Relaxed structures from a DFT study of MoOCl4 adsorbed on hydroxylated monoclinic ZrO2(-111), with 4.5 bridging OH per nm²

They can include metastable forms and reference structures, such as a clean host or a free molecule. Learned potentials proposed many of the starting structures, and made any amorphous part.

A slab (Cl4H12MoO79Zr36), relaxed in r2SCAN+rVV10 with the first 45 atoms held:
132
Lattice="11.9703 0 0 -4.9808 11.1149 0 0 0 31" pbc="T T F"
H 0.136 2.003 5.001
H 6.455 5.707 5.001
H 0.808 9.414 5
H 7.439 2.711 5.131
H 1.79 6.416 5.131
H -3.862 10.115 5.135
O -0.314 2.757 5.399
O 6.005 6.461 5.4
O 0.357 10.167 5.4
O 7.946 3.331 5.665
O 2.297 7.037 5.664
O -3.355 10.739 5.665
O 10.665 0.424 6.316
O 5.014 4.129 6.315
O -0.636 7.834 6.316
O 4.149 0.677 6.63
O 8.146 0.699 6.563
Zr 9.684 2.355 6.648
O -1.501 4.382 6.631
O 2.496 4.404 6.561
Zr 4.033 6.059 6.648
O -3.155 8.109 6.562
O 4.819 8.087 6.63
Zr -1.617 9.764 6.647
Zr 3.741 2.632 7.046
Zr -1.91 6.337 7.046
Zr 4.411 10.042 7.046
Zr 6.226 0.108 7.101
Zr 0.575 3.813 7.1
Zr 6.894 7.518 7.101
O 1.75 2.014 7.175
O 8.07 5.719 7.178
O 2.42 9.424 7.178
Zr 0.501 0.4 7.405
Zr 6.821 4.106 7.405
Zr 1.17 7.811 7.405
O 5.89 2.14 7.743
O 0.24 5.845 7.743
O 6.559 9.55 7.743
O -0.659 2.231 8.026
O 5.661 5.936 8.027
O 0.011 9.641 8.027
O 8.57 3.07 8.241
O 2.919 6.775 8.241
O -2.731 10.48 8.24
O 3.801 3.024 8.975
O -1.854 6.713 8.986
O 4.471 10.431 8.993
O 6.692 0.191 9.316
O 1.021 3.904 9.311
O 7.352 7.593 9.325
O 0.234 0.317 9.544
O 6.569 4.019 9.549
O 0.917 7.735 9.546
Zr 5.559 2.026 9.832
Zr -0.089 5.744 9.842
Zr 6.219 9.447 9.871
O 4.245 0.465 9.992
O -1.405 4.17 10.044
O 4.913 7.872 10.005
Zr -0.278 2.337 10.173
Zr 6.04 6.039 10.177
Zr 0.39 9.759 10.168
Zr -2.683 10.97 10.248
Zr 8.627 3.55 10.278
Zr 2.972 7.271 10.259
O 9.747 1.729 10.443
O 4.093 5.436 10.419
O -1.555 9.138 10.413
Zr 8.454 0.14 10.597
Zr 2.77 3.871 10.561
Zr -2.878 7.572 10.576
O 1.774 1.884 10.853
O 8.114 5.557 10.907
O 2.451 9.301 10.905
O 7.297 1.983 11.096
O 1.65 5.707 11.095
O -3.992 9.405 11.09
O 4.511 2.868 11.411
O -1.11 6.609 11.43
O 5.206 10.281 11.477
O -0.241 2.808 12.223
O 6.097 6.555 12.192
O 0.459 10.277 12.189
O 3.339 7.361 12.386
O -2.308 11.07 12.373
O 9.007 3.602 12.512
O 8.191 0.116 12.733
O 2.443 3.76 12.658
O -3.215 7.468 12.674
Zr 1.548 1.755 13.003
Zr 7.837 5.485 13.039
Zr 2.174 9.2 13.04
O 0.226 0.175 13.142
O 6.531 3.901 13.126
O 0.936 7.604 13.245
Zr 7.641 2.086 13.264
Zr 4.546 3.276 13.344
Zr 2.141 5.808 13.306
Zr -3.566 9.502 13.294
Zr -1.074 7.013 13.362
Zr 5.276 10.665 13.499
O 5.775 1.506 13.779
Zr -1.192 3.694 13.818
O 0.178 5.239 13.767
O 4.175 5.234 13.768
Zr 4.967 7.257 13.779
O 6.474 8.903 13.787
O -1.479 8.955 13.763
Zr -0.697 10.96 13.784
O 3.318 1.756 14.102
O -2.334 5.501 14.095
O 3.979 9.157 14.094
O 9.616 1.632 14.349
O 0.517 2.582 14.63
O 6.689 6.251 14.741
O 1.028 9.985 14.731
O 3 6.848 15.013
O -2.727 10.551 14.985
O 7.955 2.988 15.215
H 1.562 10.495 15.358
H 1.762 0.109 15.469
H 7.17 6.661 15.466
H 2.557 7.579 15.459
H 0.62 2.533 15.584
H 7.311 3.444 15.78
O 7.947 0.344 16.108
Cl 5.949 11.062 16.058
Mo 9.018 1.617 16.326
Cl -1.391 3.695 16.453
Cl 7.451 2.784 17.793
Cl 9.846 1.22 18.467

A slab (Cl4H12MoO79Zr36), relaxed in r2SCAN+rVV10 with the first 45 atoms held:
132
Lattice="11.9703 0 0 -4.9808 11.1149 0 0 0 31" pbc="T T F"
H 0.136 2.003 5.001
H 6.455 5.707 5.001
H 0.808 9.414 5
H 7.439 2.711 5.131
H 1.79 6.416 5.131
H -3.862 10.115 5.135
O -0.314 2.757 5.399
O 6.005 6.461 5.4
O 0.357 10.167 5.4
O 7.946 3.331 5.665
O 2.297 7.037 5.664
O -3.355 10.739 5.665
O 10.665 0.424 6.316
O 5.014 4.129 6.315
O -0.636 7.834 6.316
O 4.149 0.677 6.63
O 8.146 0.699 6.563
Zr 9.684 2.355 6.648
O -1.501 4.382 6.631
O 2.496 4.404 6.561
Zr 4.033 6.059 6.648
O -3.155 8.109 6.562
O 4.819 8.087 6.63
Zr -1.617 9.764 6.647
Zr 3.741 2.632 7.046
Zr -1.91 6.337 7.046
Zr 4.411 10.042 7.046
Zr 6.226 0.108 7.101
Zr 0.575 3.813 7.1
Zr 6.894 7.518 7.101
O 1.75 2.014 7.175
O 8.07 5.719 7.178
O 2.42 9.424 7.178
Zr 0.501 0.4 7.405
Zr 6.821 4.106 7.405
Zr 1.17 7.811 7.405
O 5.89 2.14 7.743
O 0.24 5.845 7.743
O 6.559 9.55 7.743
O -0.659 2.231 8.026
O 5.661 5.936 8.027
O 0.011 9.641 8.027
O 8.57 3.07 8.241
O 2.919 6.775 8.241
O -2.731 10.48 8.24
O 3.805 3.027 8.973
O -1.855 6.715 8.986
O 4.471 10.433 8.995
O 6.694 0.194 9.316
O 1.021 3.905 9.307
O 7.351 7.595 9.327
O 0.235 0.315 9.542
O 6.569 4.019 9.549
O 0.916 7.735 9.545
Zr 5.563 2.026 9.835
Zr -0.092 5.744 9.841
Zr 6.215 9.45 9.876
O 4.244 0.465 9.988
O -1.406 4.17 10.04
O 4.913 7.875 10.008
Zr -0.277 2.334 10.156
Zr 6.041 6.041 10.179
Zr 0.391 9.76 10.166
Zr -2.681 10.966 10.246
Zr 8.623 3.55 10.282
Zr 2.971 7.273 10.258
O 9.75 1.732 10.444
O 4.094 5.438 10.421
O -1.556 9.135 10.414
Zr 8.453 0.146 10.604
Zr 2.772 3.873 10.555
Zr -2.881 7.571 10.579
O 1.779 1.883 10.843
O 8.109 5.559 10.911
O 2.452 9.303 10.902
O 7.299 1.984 11.105
O 1.651 5.708 11.091
O -3.995 9.404 11.096
O 4.511 2.869 11.409
O -1.118 6.598 11.434
O 5.207 10.29 11.49
O -0.223 2.818 12.198
O 6.099 6.56 12.198
O 0.457 10.284 12.179
O 3.342 7.364 12.384
O -2.311 11.072 12.369
O 9.005 3.613 12.504
O 2.447 3.764 12.65
O 8.183 0.117 12.737
O -3.219 7.464 12.682
Zr 1.558 1.755 12.988
Zr 7.838 5.483 13.048
Zr 2.172 9.204 13.037
O 0.223 0.188 13.148
O 6.532 3.898 13.133
O 0.934 7.605 13.223
Zr 7.641 2.082 13.298
Zr 4.547 3.279 13.341
Zr 2.146 5.812 13.297
Zr -3.574 9.505 13.297
Zr -1.074 7.018 13.363
Zr 5.265 10.683 13.516
O 5.768 1.504 13.774
Zr -1.179 3.698 13.762
O 0.183 5.249 13.765
O 4.174 5.237 13.77
Zr 4.968 7.264 13.782
O 6.474 8.921 13.82
O -1.486 8.956 13.754
Zr -0.699 10.961 13.777
O 3.314 1.76 14.102
O -2.326 5.492 14.116
O 3.98 9.162 14.092
O 9.622 1.652 14.304
O 0.538 2.621 14.617
O 6.687 6.252 14.745
O 1.001 9.964 14.705
O 2.997 6.856 15.009
O -2.726 10.55 14.984
O 7.958 3.025 15.23
H 1.522 10.483 15.346
H 1.759 0.105 15.468
H 7.164 6.652 15.479
H 2.559 7.591 15.454
H 0.714 2.573 15.558
H 7.344 3.508 15.804
O -1.465 3.411 15.969
Cl 10.98 0.1 16.073
Mo 9.436 2.107 16.352
Cl 7.794 0.343 16.595
Cl 8.06 3.426 17.845
Cl 10.38 1.72 18.444
